Relaxed structures from a DFT study of the intrinsic stacking fault on (111) in a random zinc-blende Ga0.75Al0.25P alloy

They can include metastable forms and reference structures, such as a clean host or a free molecule. Learned potentials proposed many of the starting structures, and made any amorphous part.

The alloy (18 Al, 54 Ga and 72 P atoms), relaxed in r2SCAN:
144
Lattice="11.5812 -6.6864 0 0 13.3728 0 1.9302 1.1144 18.9421" pbc="T T T"
Ga 7.72 -2.229 0.382
Al 11.585 -2.23 0.387
Ga 1.93 1.115 0.392
Ga 5.791 1.118 0.387
Al 9.653 1.118 0.385
Ga 3.864 4.459 0.387
Ga 7.718 4.46 0.384
Ga 11.581 4.458 0.386
Ga 1.931 7.801 0.384
Ga 5.793 7.798 0.382
Ga 9.651 7.8 0.383
Al 3.862 11.148 0.388
P 7.72 -2.226 2.747
P 5.79 1.118 2.749
P 3.858 4.457 2.749
P 7.72 4.457 2.747
P 11.583 4.454 2.749
P 1.927 7.798 2.748
P 5.789 7.798 2.746
P 9.654 7.801 2.747
P 11.58 -2.229 2.752
P 1.93 1.115 2.752
P 9.65 1.116 2.751
P 3.86 11.144 2.751
Ga 11.583 -4.457 3.545
Ga 5.79 -1.109 3.539
Ga 9.652 -1.111 3.546
Ga 3.858 2.231 3.541
Ga 7.721 2.23 3.543
Ga 11.581 2.226 3.545
Ga 1.928 5.571 3.544
Ga 5.788 5.565 3.54
Al 9.653 5.571 3.542
Al 3.857 8.913 3.544
Al 7.723 8.914 3.539
Ga 1.929 12.26 3.544
P 11.581 -4.458 5.918
P 5.787 -1.114 5.913
P 9.655 -1.111 5.918
P 3.855 2.231 5.914
P 7.724 2.23 5.916
P 11.583 2.231 5.918
P 1.931 5.573 5.918
P 5.79 5.565 5.915
P 9.653 5.57 5.918
P 3.855 8.913 5.918
P 7.727 8.91 5.914
P 1.925 12.261 5.918
Al 7.723 -2.23 6.705
Ga 11.585 -2.228 6.711
Ga 1.928 1.117 6.712
Al 5.788 1.119 6.707
Ga 9.656 1.118 6.711
Ga 3.858 4.456 6.712
Ga 7.723 4.456 6.714
Ga 11.581 4.457 6.716
Ga 1.924 7.798 6.716
Al 5.791 7.796 6.707
Ga 9.66 7.796 6.718
Ga 3.852 11.146 6.709
P 7.724 -2.226 9.081
P 11.584 -2.231 9.084
P 1.931 1.118 9.085
P 5.79 1.123 9.084
P 9.65 1.116 9.084
P 3.859 4.457 9.086
P 7.723 4.458 9.086
P 11.581 4.456 9.087
P 1.923 7.797 9.088
P 5.792 7.794 9.082
P 9.658 7.797 9.089
P 3.856 11.147 9.082
Ga 11.585 -4.458 9.876
Al 5.789 -1.109 9.868
Ga 9.658 -1.113 9.873
Ga 3.859 2.232 9.879
Ga 7.723 2.233 9.876
Ga 11.576 2.229 9.875
Ga 1.93 5.569 9.875
Ga 5.791 5.565 9.878
Ga 9.653 5.569 9.877
Al 3.859 8.912 9.867
Al 7.724 8.913 9.87
Ga 1.926 12.264 9.874
P 11.582 -4.457 12.238
P 5.787 -1.116 12.235
P 9.652 -1.118 12.236
P 3.861 2.23 12.24
P 7.722 2.23 12.238
P 11.578 2.231 12.238
P 1.934 5.572 12.238
P 5.793 5.572 12.239
P 9.651 5.574 12.238
P 3.862 8.915 12.235
P 7.722 8.913 12.238
P 1.929 12.263 12.237
Ga 9.651 -3.348 13.026
Ga 3.859 0.001 13.024
Al 7.72 -0.004 13.025
Al 11.581 -0.002 13.024
Ga 1.93 3.343 13.023
Ga 5.793 3.346 13.021
Ga 9.648 3.348 13.027
Ga 3.865 6.686 13.024
Ga 7.722 6.687 13.028
Ga 11.579 6.688 13.024
Al 1.93 10.031 13.024
Ga 5.792 10.027 13.03
P 9.65 -3.346 15.388
P 3.859 -0.003 15.389
P 7.724 -0.003 15.39
P 11.58 0 15.39
P 1.927 3.344 15.389
P 5.792 3.344 15.384
P 9.65 3.343 15.391
P 3.86 6.689 15.388
P 7.719 6.686 15.39
P 11.576 6.685 15.387
P 1.925 10.031 15.389
P 5.79 10.028 15.391
Ga 7.723 -2.233 16.177
Ga 11.575 -2.228 16.177
Al 1.926 1.112 16.174
Al 5.793 1.114 16.175
Ga 9.651 1.114 16.179
Al 3.862 4.459 16.174
Ga 7.722 4.459 16.176
Ga 11.577 4.459 16.178
Ga 1.93 7.803 16.176
Ga 5.79 7.802 16.176
Ga 9.648 7.799 16.175
Ga 3.858 11.139 16.177
P 7.722 -2.231 18.541
P 11.582 -2.229 18.54
P 1.932 1.115 18.541
P 5.791 1.119 18.541
P 9.651 1.116 18.541
P 3.864 4.457 18.542
P 7.722 4.46 18.539
P 11.579 4.462 18.541
P 1.933 7.801 18.539
P 5.792 7.801 18.539
P 9.652 7.8 18.538
P 3.862 11.145 18.54

The alloy (18 Al, 54 Ga and 72 P atoms), relaxed in r2SCAN:
144
Lattice="11.5812 -6.6864 0 0 13.3728 0 -1.9302 1.1144 18.9421" pbc="T T T"
Al 3.86 -2.224 0.388
Ga 7.719 -2.23 0.383
Ga 1.929 1.116 0.392
Ga 5.789 1.118 0.387
Al 9.651 1.117 0.385
Al 0.001 4.457 0.387
Ga 3.863 4.459 0.387
Ga 7.716 4.46 0.385
Ga 1.93 7.801 0.384
Ga 5.792 7.797 0.381
Ga 9.649 7.8 0.384
Ga -0.002 11.144 0.384
P 9.653 -5.571 2.747
P 7.721 -2.227 2.748
P 5.792 1.117 2.749
P 3.86 4.457 2.749
P 7.72 4.456 2.749
P 1.928 7.798 2.748
P 5.792 7.797 2.746
P 0.001 11.141 2.748
P 3.863 -2.228 2.751
P 1.931 1.117 2.752
P 9.649 1.115 2.751
P -0.002 4.458 2.751
Al 7.722 -4.458 3.542
Ga 1.929 -1.114 3.54
Ga 5.795 -1.108 3.543
Ga 9.65 -1.113 3.547
Ga 0 2.232 3.543
Ga 3.864 2.231 3.541
Ga 7.719 2.229 3.545
Ga 1.929 5.568 3.542
Ga 5.79 5.568 3.542
Al 9.652 5.572 3.542
Ga -0.002 8.913 3.542
Al 3.861 8.912 3.543
P 7.722 -4.457 5.918
P 5.796 -1.109 5.916
P 9.651 -1.114 5.919
P -0.006 2.23 5.916
P 3.865 2.229 5.915
P 7.721 2.232 5.918
P 1.93 5.565 5.915
P 5.792 5.57 5.917
P 9.647 5.575 5.918
P -0.003 8.914 5.915
P 3.867 8.908 5.916
P 1.926 12.257 5.914
Ga 9.649 -5.57 6.718
Al 3.864 -2.23 6.703
Ga 7.724 -2.227 6.715
Al 1.929 1.118 6.706
Ga 5.796 1.118 6.712
Ga 9.646 1.114 6.711
Ga -0.002 4.456 6.711
Ga 3.863 4.456 6.711
Ga 7.72 4.458 6.716
Al 1.931 7.796 6.706
Ga 5.8 7.794 6.718
Ga -0.008 11.144 6.71
P 9.652 -5.569 9.089
P 3.864 -2.226 9.08
P 7.723 -2.231 9.086
P 1.93 1.123 9.084
P 5.79 1.116 9.085
P 9.644 1.112 9.085
P -0.002 4.457 9.085
P 3.862 4.458 9.085
P 7.719 4.457 9.087
P 1.93 7.794 9.082
P 5.797 7.796 9.089
P -0.005 11.146 9.083
Ga 7.723 -4.459 9.877
Al 1.929 -1.11 9.868
Ga 5.796 -1.113 9.874
Ga 9.651 -1.117 9.874
Ga -0.001 2.232 9.879
Ga 3.862 2.234 9.876
Ga 7.716 2.229 9.874
Ga 1.93 5.565 9.877
Ga 5.791 5.568 9.878
Ga 9.646 5.576 9.874
Al -0.002 8.911 9.868
Al 3.863 8.913 9.869
P 7.72 -4.457 12.238
P 5.791 -1.118 12.237
P 9.654 -1.114 12.237
P 0 2.231 12.24
P 3.861 2.23 12.238
P 7.717 2.231 12.238
P 1.932 5.572 12.238
P 5.789 5.574 12.239
P 9.649 5.576 12.237
P 0 8.914 12.235
P 3.861 8.913 12.237
P 1.926 12.257 12.235
Ga 9.651 -3.343 13.023
Ga -0.002 0.001 13.023
Al 3.859 -0.004 13.025
Al 7.72 -0.002 13.024
Ga 1.932 3.347 13.021
Ga 5.787 3.348 13.027
Al 9.651 3.345 13.024
Ga 0.004 6.686 13.024
Ga 3.861 6.687 13.028
Ga 7.718 6.688 13.024
Ga 1.931 10.027 13.029
Ga 5.79 10.025 13.026
P 9.65 -3.342 15.388
P 3.865 -0.003 15.39
P 7.722 0 15.39
P 1.934 3.344 15.385
P 5.792 3.342 15.391
P 9.648 3.344 15.389
P 0.002 6.689 15.388
P 3.86 6.686 15.39
P 7.718 6.685 15.387
P 1.932 10.028 15.391
P 5.792 10.027 15.388
P 0.001 13.37 15.388
Ga 7.716 -2.228 16.177
Al 1.935 1.114 16.175
Ga 5.792 1.114 16.179
Ga 9.653 1.117 16.176
Al 0.003 4.459 16.175
Ga 3.864 4.459 16.176
Ga 7.718 4.459 16.178
Ga 1.931 7.802 16.176
Ga 5.789 7.799 16.175
Al 9.649 7.799 16.174
Ga -0.001 11.139 16.176
Ga 3.864 11.139 16.178
P 9.651 -5.571 18.541
P 7.719 -2.229 18.54
P 1.928 1.119 18.541
P 5.788 1.116 18.541
P 9.651 1.115 18.539
P 0.001 4.458 18.542
P 3.86 4.459 18.539
P 7.716 4.462 18.541
P 1.93 7.802 18.539
P 5.789 7.799 18.538
P 0 11.145 18.54
P 3.859 11.142 18.541

The alloy (18 Al, 54 Ga and 72 P atoms), relaxed in r2SCAN:
144
Lattice="11.5812 -6.6864 0 0 13.3728 0 0 -2.2288 18.942" pbc="T T T"
Ga 9.65 -5.575 0.384
Al 3.861 -2.226 0.388
Ga 7.719 -2.23 0.382
Ga 1.929 1.114 0.392
Ga 5.79 1.116 0.387
Al 9.652 1.116 0.386
Al 0.002 4.455 0.387
Ga 3.863 4.458 0.387
Ga 7.718 4.458 0.384
Ga 1.93 7.8 0.383
Ga 5.793 7.797 0.382
Ga 0 11.143 0.385
P 9.654 -5.571 2.748
P 7.72 -2.225 2.747
P 5.791 1.118 2.749
P 3.858 4.457 2.749
P 7.721 4.456 2.747
P 1.928 7.8 2.748
P 5.792 7.8 2.746
P 0.001 11.141 2.748
P 3.862 -2.226 2.752
P 11.579 -2.228 2.752
P 1.93 1.116 2.752
P 9.65 1.116 2.752
Al 7.724 -4.455 3.542
Ga 1.928 -1.112 3.542
Ga 5.794 -1.107 3.542
Ga 9.649 -1.112 3.547
Ga 0.003 2.231 3.545
Ga 3.861 2.227 3.541
Ga 7.719 2.229 3.545
Ga 1.926 5.572 3.542
Ga 5.791 5.567 3.537
Al 9.653 5.572 3.542
Ga 0 8.913 3.544
Al 3.858 8.914 3.544
P 7.727 -4.453 5.917
P 1.925 -1.113 5.916
P 5.795 -1.112 5.916
P 9.651 -1.112 5.919
P 0.001 2.229 5.919
P 3.86 2.222 5.914
P 7.721 2.229 5.918
P 11.577 2.232 5.918
P 1.926 5.571 5.915
P 5.796 5.568 5.912
P 9.652 5.572 5.918
P 3.856 8.912 5.917
Ga 9.656 -5.572 6.717
Al 3.859 -2.225 6.707
Ga 7.725 -2.224 6.715
Ga 11.576 -2.23 6.711
Ga 1.928 1.113 6.712
Ga 5.793 1.114 6.712
Ga 9.65 1.116 6.712
Al 3.862 4.453 6.703
Ga 7.727 4.454 6.715
Ga 11.579 4.459 6.715
Ga 1.919 7.8 6.712
Al 5.796 7.8 6.707
P 9.654 -5.575 9.088
P 3.86 -2.22 9.084
P 7.72 -2.227 9.087
P 11.575 -2.232 9.085
P 1.929 1.113 9.085
P 5.793 1.115 9.085
P 9.65 1.114 9.085
P 3.862 4.451 9.079
P 7.726 4.453 9.087
P 1.924 7.802 9.084
P 5.795 7.801 9.082
P 0.001 11.146 9.087
Ga 7.727 -4.457 9.874
Ga 1.929 -1.112 9.879
Ga 5.792 -1.109 9.877
Ga 9.647 -1.114 9.873
Ga 0.001 2.226 9.875
Ga 3.861 2.222 9.877
Ga 7.722 2.226 9.877
Ga 11.575 2.233 9.875
Al 1.929 5.567 9.867
Al 5.793 5.569 9.871
Ga 9.653 5.57 9.876
Al 3.859 8.919 9.867
P 7.721 -4.462 12.237
P 1.931 -1.114 12.24
P 5.791 -1.114 12.238
P 9.648 -1.113 12.238
P 0.004 2.228 12.237
P 3.863 2.229 12.238
P 7.72 2.23 12.238
P 11.579 2.232 12.237
P 1.931 5.57 12.235
P 5.791 5.569 12.238
P 9.651 5.571 12.238
P 3.857 8.913 12.235
Al 5.789 -3.347 13.025
Al 9.65 -3.345 13.024
Ga 0 -0.001 13.023
Ga 3.862 0.003 13.021
Ga 7.718 0.005 13.027
Ga 1.934 3.342 13.025
Ga 5.791 3.343 13.028
Ga 9.648 3.344 13.024
Al 0 6.687 13.024
Ga 3.861 6.683 13.029
Ga 7.72 6.681 13.026
Ga 1.928 10.03 13.023
P 11.579 -6.683 15.388
P 5.794 -3.344 15.39
P 9.651 -3.34 15.39
P 3.863 0.003 15.384
P 7.721 0.001 15.39
P 11.578 0.003 15.389
P 1.931 3.348 15.388
P 5.79 3.345 15.39
P 9.647 3.343 15.388
P 3.861 6.687 15.391
P 7.721 6.685 15.388
P 1.93 10.029 15.388
Ga 9.646 -5.57 16.177
Al 3.864 -2.227 16.175
Ga 7.722 -2.228 16.179
Al 1.932 1.117 16.174
Ga 5.793 1.117 16.176
Ga 9.648 1.117 16.178
Ga 0.001 4.461 16.176
Ga 3.86 4.46 16.176
Ga 7.718 4.457 16.176
Al 11.578 4.457 16.174
Ga 1.928 7.797 16.176
Ga 5.794 7.798 16.177
P 9.65 -5.575 18.54
P 3.859 -2.227 18.541
P 7.72 -2.229 18.541
P 1.933 1.112 18.541
P 5.791 1.115 18.539
P 9.648 1.117 18.541
P 0.001 4.456 18.54
P 3.861 4.456 18.539
P 7.72 4.455 18.539
P 1.931 7.8 18.54
P 5.79 7.797 18.54
P 0.001 11.143 18.541

The alloy (18 Al, 54 Ga and 72 P atoms), relaxed in r2SCAN:
144
Lattice="11.5812 -6.6864 0 0 13.3728 0 -1.9302 1.1144 18.9429" pbc="T T T"
Al 3.862 -2.226 0.389
Ga 7.721 -2.23 0.384
Ga 1.931 1.114 0.395
Ga 5.791 1.116 0.389
Al 9.652 1.116 0.387
Al 0.003 4.456 0.389
Ga 3.864 4.458 0.39
Ga 7.719 4.458 0.386
Ga 1.931 7.8 0.385
Ga 5.793 7.797 0.385
Ga 9.651 7.799 0.385
Ga 0 11.143 0.386
P 9.654 -5.57 2.75
P 7.72 -2.226 2.75
P 7.719 4.456 2.75
P 1.927 7.798 2.749
P 0 11.141 2.75
P 3.861 -2.227 2.753
P 1.93 1.116 2.756
P 5.789 1.119 2.751
P 9.649 1.116 2.753
P -0.004 4.458 2.754
P 3.858 4.459 2.752
P 5.79 7.798 2.75
Al 7.723 -4.458 3.538
Ga 1.928 -1.114 3.538
Ga 5.793 -1.108 3.536
Ga 9.649 -1.112 3.544
Ga 0.002 2.231 3.542
Ga 3.86 2.232 3.538
Ga 7.718 2.228 3.541
Ga 1.926 5.57 3.539
Ga 5.79 5.567 3.538
Al 9.652 5.572 3.537
Ga -0.001 8.912 3.539
Al 3.858 8.914 3.539
P 7.725 -4.461 5.904
P 1.928 -1.112 5.901
P 5.795 -1.111 5.901
P 9.65 -1.115 5.905
P 0 2.227 5.905
P 3.859 2.233 5.901
P 7.721 2.23 5.903
P 1.929 5.57 5.902
P 5.793 5.571 5.903
P 9.651 5.57 5.903
P -0.003 8.913 5.901
P 3.862 8.914 5.904
Al 5.796 -3.341 6.698
Ga 9.654 -3.344 6.699
Al 3.863 0.003 6.695
Ga 7.724 0.003 6.696
Ga 1.927 3.344 6.695
Ga 5.792 3.344 6.694
Ga 9.649 3.343 6.696
Ga -0.002 6.683 6.693
Al 3.859 6.683 6.7
Ga 7.724 6.682 6.7
Ga 1.924 10.03 6.689
Ga -0.004 13.373 6.698
P 5.797 -3.341 9.072
P 9.652 -3.344 9.072
P -0.004 0.003 9.07
P 3.865 0.004 9.069
P 7.726 0.002 9.069
P 1.929 3.341 9.071
P 5.79 3.344 9.069
P 9.647 3.345 9.068
P 0.001 6.681 9.067
P 3.861 6.68 9.073
P 7.716 6.687 9.073
P 1.931 10.03 9.064
Ga 7.725 -4.458 9.87
Al 1.93 -1.112 9.861
Ga 5.798 -1.112 9.867
Ga 9.654 -1.117 9.865
Ga -0.002 2.231 9.868
Ga 3.862 2.235 9.867
Ga 7.716 2.231 9.862
Ga 1.929 5.566 9.869
Ga 5.792 5.567 9.871
Ga 9.645 5.577 9.864
Al -0.001 8.914 9.858
Al 3.863 8.914 9.863
P 7.722 -4.458 12.241
P 5.791 -1.121 12.238
P 9.657 -1.116 12.238
P 0.002 2.23 12.24
P 3.86 2.232 12.239
P 7.715 2.232 12.236
P 1.932 5.572 12.24
P 5.789 5.574 12.243
P 9.648 5.578 12.237
P 0.003 8.912 12.236
P 3.86 8.914 12.241
P 1.924 12.255 12.237
Ga 9.652 -3.344 13.028
Ga -0.004 0.001 13.028
Al 3.858 -0.004 13.022
Al 7.721 -0.002 13.021
Ga 1.931 3.347 13.026
Ga 5.786 3.349 13.032
Al 9.65 3.345 13.02
Ga 0.005 6.685 13.03
Ga 3.86 6.687 13.033
Ga 7.718 6.688 13.03
Ga 1.93 10.026 13.036
Ga 5.79 10.023 13.031
P 9.649 -3.341 15.392
P 3.864 -0.003 15.389
P 7.721 0.002 15.389
P 1.933 3.345 15.389
P 5.79 3.343 15.394
P 9.647 3.345 15.386
P 0 6.69 15.393
P 3.859 6.687 15.394
P 7.716 6.686 15.392
P 1.931 10.029 15.396
P 5.79 10.027 15.392
P 0 13.371 15.392
Ga 3.863 -2.232 16.18
Ga 7.716 -2.227 16.179
Al 1.934 1.114 16.177
Ga 5.791 1.113 16.18
Ga 9.651 1.118 16.177
Al 0.002 4.46 16.179
Ga 3.863 4.46 16.18
Ga 7.719 4.458 16.18
Ga 1.93 7.802 16.18
Ga 5.788 7.8 16.18
Al 9.648 7.799 16.177
Ga -0.004 11.139 16.179
P 9.653 -5.572 18.544
P 7.722 -2.231 18.542
P 1.931 1.117 18.543
P 5.791 1.114 18.542
P 9.653 1.113 18.541
P 0.004 4.456 18.546
P 3.862 4.458 18.543
P 7.719 4.46 18.543
P 1.932 7.8 18.543
P 5.791 7.799 18.543
P 0.001 11.144 18.542
P 3.862 11.141 18.543

The alloy (18 Al, 54 Ga and 72 P atoms), relaxed in r2SCAN:
144
Lattice="11.5812 -6.6864 0 0 13.3728 0 0 -2.2288 18.9428" pbc="T T T"
Ga 9.65 -5.573 0.385
Al 3.861 -2.224 0.389
Ga 7.72 -2.229 0.384
Ga 1.93 1.116 0.395
Ga 5.791 1.118 0.389
Al 9.652 1.117 0.387
Al 0.002 4.458 0.388
Ga 3.864 4.46 0.389
Ga 7.718 4.46 0.386
Ga 1.93 7.802 0.385
Ga 5.792 7.798 0.384
Ga -0.001 11.144 0.387
P 9.655 -5.573 2.75
P 7.721 -2.227 2.749
P 1.928 7.797 2.749
P 5.791 7.797 2.75
P 3.862 -2.228 2.753
P 11.579 -2.23 2.754
P 1.931 1.114 2.756
P 5.791 1.117 2.752
P 9.65 1.114 2.754
P 3.859 4.456 2.751
P 7.72 4.454 2.75
P 0.002 11.139 2.751
Al 7.724 -4.459 3.537
Ga 1.928 -1.115 3.54
Ga 5.793 -1.109 3.537
Ga 9.65 -1.113 3.543
Ga 0.003 2.229 3.542
Ga 3.861 2.23 3.538
Ga 7.72 2.227 3.541
Ga 1.926 5.569 3.538
Ga 5.791 5.565 3.537
Al 9.653 5.57 3.538
Ga 0 8.911 3.54
Al 3.858 8.914 3.539
P 7.724 -4.459 5.903
P 1.927 -1.112 5.904
P 5.794 -1.11 5.901
P 9.65 -1.114 5.904
P -0.001 2.226 5.904
P 3.86 2.232 5.901
P 7.722 2.23 5.903
P 11.579 2.229 5.903
P 1.927 5.571 5.901
P 5.794 5.571 5.901
P 9.653 5.57 5.904
P 3.859 8.918 5.904
Ga 11.579 -6.687 6.7
Al 5.795 -3.34 6.698
Ga 9.654 -3.343 6.697
Al 3.861 0.003 6.697
Ga 7.724 0.004 6.696
Ga 11.577 0.001 6.693
Ga 1.927 3.341 6.692
Ga 5.792 3.342 6.694
Ga 9.651 3.343 6.698
Al 3.859 6.686 6.695
Ga 7.726 6.684 6.697
Ga 1.922 10.033 6.697
P 5.796 -3.337 9.072
P 9.656 -3.341 9.069
P -0.001 -0.001 9.073
P 3.86 -0.003 9.073
P 7.721 0.002 9.069
P 11.578 0.003 9.067
P 1.93 3.338 9.067
P 5.791 3.338 9.068
P 9.647 3.345 9.071
P 3.861 6.686 9.068
P 7.725 6.686 9.07
P 1.926 10.034 9.07
Ga 7.728 -4.458 9.863
Ga 1.927 -1.112 9.87
Ga 5.795 -1.107 9.871
Ga 9.648 -1.112 9.862
Ga 0.002 2.225 9.865
Ga 3.86 2.225 9.867
Ga 7.721 2.226 9.867
Ga 11.575 2.234 9.864
Al 1.929 5.569 9.861
Al 5.793 5.568 9.863
Ga 9.653 5.572 9.867
Al 3.86 8.918 9.862
P 7.722 -4.466 12.236
P 1.931 -1.114 12.242
P 5.791 -1.111 12.242
P 9.646 -1.112 12.236
P 0.006 2.226 12.238
P 3.863 2.23 12.239
P 7.719 2.231 12.24
P 11.578 2.235 12.237
P 1.933 5.568 12.237
P 5.791 5.569 12.24
P 9.651 5.571 12.24
P 3.854 8.912 12.238
Al 5.79 -3.348 13.022
Al 9.651 -3.346 13.02
Ga 0 -0.002 13.028
Ga 3.862 0.004 13.025
Ga 7.718 0.006 13.032
Ga 1.935 3.341 13.031
Ga 5.791 3.343 13.033
Ga 9.648 3.345 13.029
Al 0 6.688 13.021
Ga 3.861 6.682 13.035
Ga 7.721 6.68 13.032
Ga 1.927 10.03 13.029
P 11.579 -6.685 15.392
P 5.795 -3.347 15.389
P 9.651 -3.342 15.388
P 3.863 0.001 15.388
P 7.721 -0.001 15.394
P 11.577 0.001 15.387
P 1.931 3.346 15.393
P 5.79 3.343 15.395
P 9.646 3.341 15.391
P 3.861 6.686 15.395
P 7.721 6.684 15.392
P 1.93 10.027 15.393
Ga 9.646 -5.57 16.179
Al 3.865 -2.229 16.177
Ga 7.722 -2.23 16.18
Al 1.932 1.116 16.178
Ga 5.793 1.116 16.18
Ga 9.649 1.115 16.18
Ga 0 4.461 16.177
Ga 3.86 4.459 16.18
Ga 7.718 4.456 16.18
Al 11.578 4.456 16.178
Ga 1.927 7.795 16.179
Ga 5.794 7.797 16.18
P 9.651 -5.572 18.542
P 3.86 -2.224 18.543
P 7.72 -2.227 18.542
P 1.933 1.114 18.545
P 5.791 1.117 18.543
P 9.648 1.119 18.543
P 0.001 4.459 18.541
P 3.861 4.459 18.542
P 7.721 4.457 18.542
P 1.93 7.803 18.542
P 5.791 7.8 18.543
P 0.001 11.145 18.544

The alloy (18 Al, 54 Ga and 72 P atoms), relaxed in r2SCAN:
144
Lattice="11.5812 -6.6864 0 0 13.3728 0 1.9302 1.1144 18.9428" pbc="T T T"
Ga 7.719 -2.23 0.384
Al 11.582 -2.23 0.388
Ga 1.929 1.114 0.396
Ga 5.79 1.117 0.389
Al 9.651 1.116 0.387
Ga 3.863 4.458 0.39
Ga 7.717 4.458 0.387
Ga 11.58 4.456 0.387
Ga 1.929 7.8 0.385
Ga 5.791 7.797 0.384
Ga 9.65 7.799 0.385
Al 3.86 11.147 0.389
P 7.722 -2.225 2.749
P 1.929 7.798 2.75
P 5.792 7.798 2.75
P 9.656 7.802 2.749
P 11.58 -2.229 2.754
P 1.932 1.116 2.757
P 5.791 1.119 2.752
P 9.651 1.116 2.754
P 3.86 4.459 2.752
P 7.721 4.456 2.75
P 11.584 4.454 2.75
P 3.862 11.146 2.753
Ga 11.585 -4.456 3.542
Ga 5.794 -1.108 3.536
Ga 9.65 -1.112 3.542
Ga 3.862 2.232 3.539
Ga 7.72 2.229 3.541
Ga 11.582 2.226 3.54
Ga 1.927 5.57 3.539
Ga 5.791 5.567 3.538
Al 9.654 5.572 3.538
Al 3.859 8.914 3.539
Al 7.725 8.915 3.536
Ga 1.929 12.259 3.539
P 11.582 -4.461 5.904
P 5.794 -1.11 5.9
P 9.65 -1.114 5.903
P 3.859 2.233 5.902
P 7.72 2.231 5.903
P 11.579 2.227 5.903
P 1.927 5.57 5.902
P 5.792 5.571 5.902
P 9.652 5.57 5.903
P 3.858 8.914 5.904
P 7.725 8.912 5.902
P 1.927 12.26 5.903
Ga 9.656 -3.343 6.696
Al 3.859 0.004 6.695
Ga 7.726 0.005 6.695
Ga 11.579 -0.001 6.694
Ga 1.927 3.344 6.695
Ga 5.791 3.344 6.696
Ga 9.651 3.342 6.697
Al 3.858 6.683 6.699
Ga 7.724 6.68 6.698
Ga 11.578 6.685 6.699
Ga 1.921 10.031 6.696
Al 5.794 10.031 6.694
P 9.657 -3.343 9.068
P 3.856 0.005 9.07
P 7.725 0.004 9.068
P 11.586 0.001 9.067
P 1.93 3.342 9.07
P 5.79 3.34 9.071
P 9.65 3.344 9.069
P 3.86 6.679 9.072
P 7.721 6.681 9.071
P 11.576 6.688 9.072
P 1.925 10.032 9.069
P 5.792 10.032 9.068
Ga 11.584 -4.457 9.867
Al 5.789 -1.11 9.863
Ga 9.658 -1.113 9.86
Ga 3.858 2.233 9.87
Ga 7.723 2.233 9.865
Ga 11.576 2.23 9.862
Ga 1.93 5.567 9.868
Ga 5.792 5.565 9.869
Ga 9.65 5.569 9.867
Al 3.86 8.913 9.862
Al 7.725 8.914 9.861
Ga 1.923 12.264 9.867
P 11.582 -4.458 12.239
P 5.786 -1.117 12.239
P 9.652 -1.122 12.234
P 3.862 2.23 12.242
P 7.721 2.232 12.237
P 11.576 2.231 12.236
P 1.935 5.57 12.24
P 5.794 5.573 12.241
P 9.649 5.575 12.24
P 3.863 8.913 12.238
P 7.722 8.913 12.239
P 1.927 12.264 12.239
Ga 9.652 -3.349 13.03
Ga 3.858 0.001 13.028
Al 7.721 -0.003 13.022
Al 11.58 -0.002 13.021
Ga 1.931 3.342 13.029
Ga 5.793 3.347 13.026
Ga 9.647 3.349 13.03
Ga 3.866 6.685 13.03
Ga 7.722 6.687 13.033
Ga 11.578 6.689 13.029
Al 1.93 10.031 13.021
Ga 5.793 10.026 13.035
P 9.652 -3.345 15.391
P 3.861 -0.002 15.392
P 7.726 -0.003 15.389
P 11.581 0.002 15.389
P 1.929 3.345 15.393
P 5.794 3.345 15.389
P 9.651 3.343 15.393
P 3.861 6.69 15.392
P 7.72 6.687 15.395
P 11.577 6.686 15.392
P 1.927 10.031 15.388
P 5.792 10.029 15.396
Ga 7.724 -2.232 16.18
Ga 11.576 -2.226 16.179
Al 1.928 1.113 16.178
Al 5.796 1.114 16.177
Ga 9.652 1.114 16.18
Al 3.863 4.46 16.179
Ga 7.724 4.46 16.18
Ga 11.579 4.458 16.18
Ga 1.93 7.804 16.177
Ga 5.791 7.803 16.18
Ga 9.648 7.8 16.18
Ga 3.857 11.139 16.178
P 7.72 -2.232 18.543
P 11.58 -2.231 18.541
P 1.93 1.114 18.544
P 5.789 1.117 18.543
P 9.649 1.115 18.542
P 3.862 4.456 18.546
P 7.72 4.458 18.543
P 11.577 4.46 18.543
P 1.93 7.8 18.541
P 5.79 7.8 18.542
P 9.649 7.798 18.542
P 3.859 11.144 18.541
